Relaxed structures from a DFT study of the etch step (*Ge)(*GeH)(*Si)SiH + Cl2(g) → (*Ge)(*Si)SiHCl + *GeHCl (Cl2 breaking the Si-Ge dimer bond) on Si0.5Ge0.5(100)-(2×1), with one H on each dimer atom

They can include metastable forms and reference structures, such as a clean host or a free molecule. Learned potentials proposed many of the starting structures, and made any amorphous part.

A slab (Cl2Ge28H24Si28), relaxed in r2SCAN+rVV10 with the first 32 atoms held:
82
Lattice="11.0667 0 0 0 11.0667 0 0 0 27.5" pbc="T T F"
H 3.598 0.842 6.015
H 9.121 0.841 6.005
H 4.704 1.916 6.021
H 10.257 1.954 6.036
H 0.807 3.582 6.037
H 6.372 3.599 6.017
H 1.93 4.685 6.029
H 7.483 4.721 6.046
H 9.133 6.326 6.044
H 3.584 6.371 6
H 4.724 7.489 6.036
H 10.237 7.505 6.044
H 0.831 9.102 6.049
H 6.342 9.119 6.042
H 1.928 10.234 6.017
H 7.467 10.225 6.018
Ge 2.767 0 6.959
Ge 8.3 0 6.959
Si 0 2.767 6.959
Ge 5.533 2.767 6.959
Ge 2.767 5.533 6.959
Si 8.3 5.533 6.959
Si 0 8.3 6.959
Si 5.533 8.3 6.959
Si 1.383 1.383 8.343
Ge 6.917 1.383 8.343
Si 4.15 4.15 8.343
Ge 9.683 4.15 8.343
Si 1.383 6.917 8.343
Si 6.917 6.917 8.343
Ge 4.15 9.683 8.343
Ge 9.683 9.683 8.343
Si 2.724 2.806 9.675
Si 0.048 5.512 9.703
Ge 5.535 5.533 9.72
Ge 2.755 8.278 9.741
Si 8.258 8.303 9.689
Si 5.55 11.045 9.714
Ge 11.064 0.047 9.76
Ge 8.333 2.742 9.786
Ge 4.118 1.381 10.982
Ge 9.66 6.897 10.989
Si 1.364 4.127 11.134
Si 6.934 4.163 11.061
Si 1.397 9.704 11.053
Si 9.716 1.4 11.229
Ge 4.167 6.92 11.22
Ge 6.907 9.666 11.172
Ge 5.538 2.769 12.358
Si 8.276 5.543 12.366
Ge 11.056 8.322 12.356
Si 2.769 11.057 12.356
Si 0.034 2.765 12.584
Ge 2.732 5.49 12.605
Si 5.539 8.306 12.646
Ge 8.337 11.065 12.636
Si 1.462 1.289 13.822
Si 4.082 9.778 13.839
Ge 6.829 1.444 13.938
Ge 4.228 4.072 13.929
Ge 9.627 4.235 13.861
Si 6.981 6.833 13.859
Ge 1.295 6.986 13.917
Si 9.794 9.622 13.902
Si 4.994 0.46 15.112
Ge 3.261 2.184 15.141
Si 6.045 5.069 15.122
Si 10.544 6.044 15.129
Ge 8.823 7.777 15.093
Ge 2.269 8.873 15.122
Si 0.519 10.592 15.074
Ge 7.77 3.329 15.177
H 5.344 0.045 16.502
H 5.639 5.461 16.499
H 10.89 5.662 16.527
H 8.422 8.19 16.537
H 0.166 11.001 16.465
H 2.836 2.533 16.575
H 8.18 2.982 16.615
H 2.665 8.527 16.566
Cl 8.055 6.441 17.966
Cl 7.559 4.993 19.299

A slab (Cl2Ge28H24Si28), relaxed in r2SCAN+rVV10 with the first 32 atoms held:
82
Lattice="11.0667 0 0 0 11.0667 0 0 0 27.5" pbc="T T F"
H 3.598 0.842 6.015
H 9.121 0.841 6.005
H 4.704 1.916 6.021
H 10.257 1.954 6.036
H 0.807 3.582 6.037
H 6.372 3.599 6.017
H 1.93 4.685 6.029
H 7.483 4.721 6.046
H 9.133 6.326 6.044
H 3.584 6.371 6
H 4.724 7.489 6.036
H 10.237 7.505 6.044
H 0.831 9.102 6.049
H 6.342 9.119 6.042
H 1.928 10.234 6.017
H 7.467 10.225 6.018
Ge 2.767 0 6.959
Ge 8.3 0 6.959
Si 0 2.767 6.959
Ge 5.533 2.767 6.959
Ge 2.767 5.533 6.959
Si 8.3 5.533 6.959
Si 0 8.3 6.959
Si 5.533 8.3 6.959
Si 1.383 1.383 8.343
Ge 6.917 1.383 8.343
Si 4.15 4.15 8.343
Ge 9.683 4.15 8.343
Si 1.383 6.917 8.343
Si 6.917 6.917 8.343
Ge 4.15 9.683 8.343
Ge 9.683 9.683 8.343
Si 2.723 2.807 9.674
Si 0.049 5.512 9.702
Ge 5.536 5.533 9.722
Ge 2.755 8.278 9.742
Si 8.258 8.301 9.688
Si 5.551 11.046 9.714
Ge 11.064 0.048 9.759
Ge 8.333 2.74 9.788
Ge 4.116 1.381 10.982
Ge 9.664 6.899 10.987
Si 1.363 4.126 11.134
Si 6.939 4.165 11.063
Si 1.395 9.704 11.052
Si 9.715 1.398 11.232
Ge 4.166 6.92 11.221
Ge 6.906 9.664 11.169
Ge 5.531 2.779 12.359
Si 8.284 5.544 12.367
Ge 11.049 8.33 12.355
Si 2.768 11.056 12.355
Si 0.035 2.763 12.585
Ge 2.726 5.493 12.605
Si 5.541 8.305 12.645
Ge 8.345 11.051 12.636
Si 1.457 1.283 13.823
Si 4.078 9.773 13.838
Ge 6.814 1.419 13.919
Ge 4.216 4.076 13.938
Ge 9.642 4.242 13.868
Si 6.995 6.841 13.854
Ge 1.283 6.989 13.908
Si 9.78 9.6 13.918
Si 4.984 0.455 15.113
Ge 3.253 2.181 15.144
Ge 7.75 3.327 15.125
Si 6.045 5.083 15.107
Si 10.544 6.058 15.144
Ge 8.805 7.777 15.14
Ge 2.262 8.869 15.119
Si 0.51 10.587 15.073
H 5.347 0.045 16.5
H 5.698 5.474 16.503
H 10.95 5.684 16.526
H 0.169 10.999 16.466
H 2.829 2.527 16.579
H 8.125 2.95 16.593
H 8.381 8.15 16.566
H 2.661 8.52 16.561
Cl 8.538 4.653 17.937
Cl 9.044 6.156 19.223

A slab (Cl2Ge28H24Si28), relaxed in r2SCAN+rVV10 with the first 32 atoms held:
82
Lattice="11.0667 0 0 0 11.0667 0 0 0 27.5" pbc="T T F"
H 3.598 0.842 6.015
H 9.121 0.841 6.006
H 4.704 1.916 6.021
H 10.257 1.954 6.036
H 0.807 3.582 6.037
H 6.372 3.599 6.017
H 1.93 4.685 6.029
H 7.483 4.721 6.046
H 9.133 6.326 6.044
H 3.584 6.371 6
H 4.724 7.488 6.036
H 10.237 7.505 6.044
H 0.831 9.102 6.049
H 6.342 9.119 6.042
H 1.928 10.234 6.017
H 7.467 10.225 6.018
Ge 2.767 0 6.959
Ge 8.3 0 6.959
Si 0 2.767 6.959
Ge 5.533 2.767 6.959
Ge 2.767 5.533 6.959
Si 8.3 5.533 6.959
Si 0 8.3 6.959
Si 5.533 8.3 6.959
Si 1.383 1.383 8.343
Ge 6.917 1.383 8.343
Si 4.15 4.15 8.343
Ge 9.683 4.15 8.343
Si 1.383 6.917 8.343
Si 6.917 6.917 8.343
Ge 4.15 9.683 8.343
Ge 9.683 9.683 8.343
Si 5.543 -0.001 9.709
Si 2.748 2.797 9.673
Si 0.032 5.518 9.7
Ge 5.528 5.538 9.727
Ge 2.75 8.282 9.739
Si 8.268 8.278 9.687
Ge 11.061 0.049 9.764
Ge 8.336 2.737 9.79
Ge 4.154 1.411 11.033
Ge 9.642 6.868 11.035
Si 1.37 4.126 11.081
Si 6.936 4.164 11.06
Si 1.395 9.706 11.056
Ge 6.904 9.663 11.107
Si 9.712 1.4 11.242
Ge 4.152 6.926 11.224
Si 2.774 0 12.356
Ge 5.583 2.823 12.444
Si 8.233 5.501 12.433
Ge 11.049 8.321 12.36
Si 0.073 2.786 12.547
Ge 2.688 5.483 12.577
Si 5.541 8.352 12.597
Ge 8.314 11.015 12.595
Si 1.464 1.294 13.814
Si 6.958 6.905 13.835
Si 4.079 9.784 13.833
Ge 4.17 4.104 13.944
Ge 9.694 4.241 13.874
Ge 1.278 6.984 13.921
Si 9.775 9.604 13.898
Ge 6.824 1.367 13.955
H 9.758 1.326 14.992
Si 4.968 0.453 15.145
Ge 8.673 2.419 15.141
Ge 8.787 7.798 15.133
Ge 2.261 8.876 15.108
Si 0.509 10.592 15.056
Ge 3.244 2.19 15.162
Si 5.414 5.734 15.165
Si 10.523 6.073 15.167
H 4.439 6.729 15.698
H 5.319 0.032 16.53
H 2.665 8.532 16.55
H 0.18 10.986 16.455
H 2.807 2.533 16.592
H 10.869 5.681 16.562
H 8.365 8.183 16.557
Cl 6.344 4.884 16.8
Cl 8.645 2.571 17.311
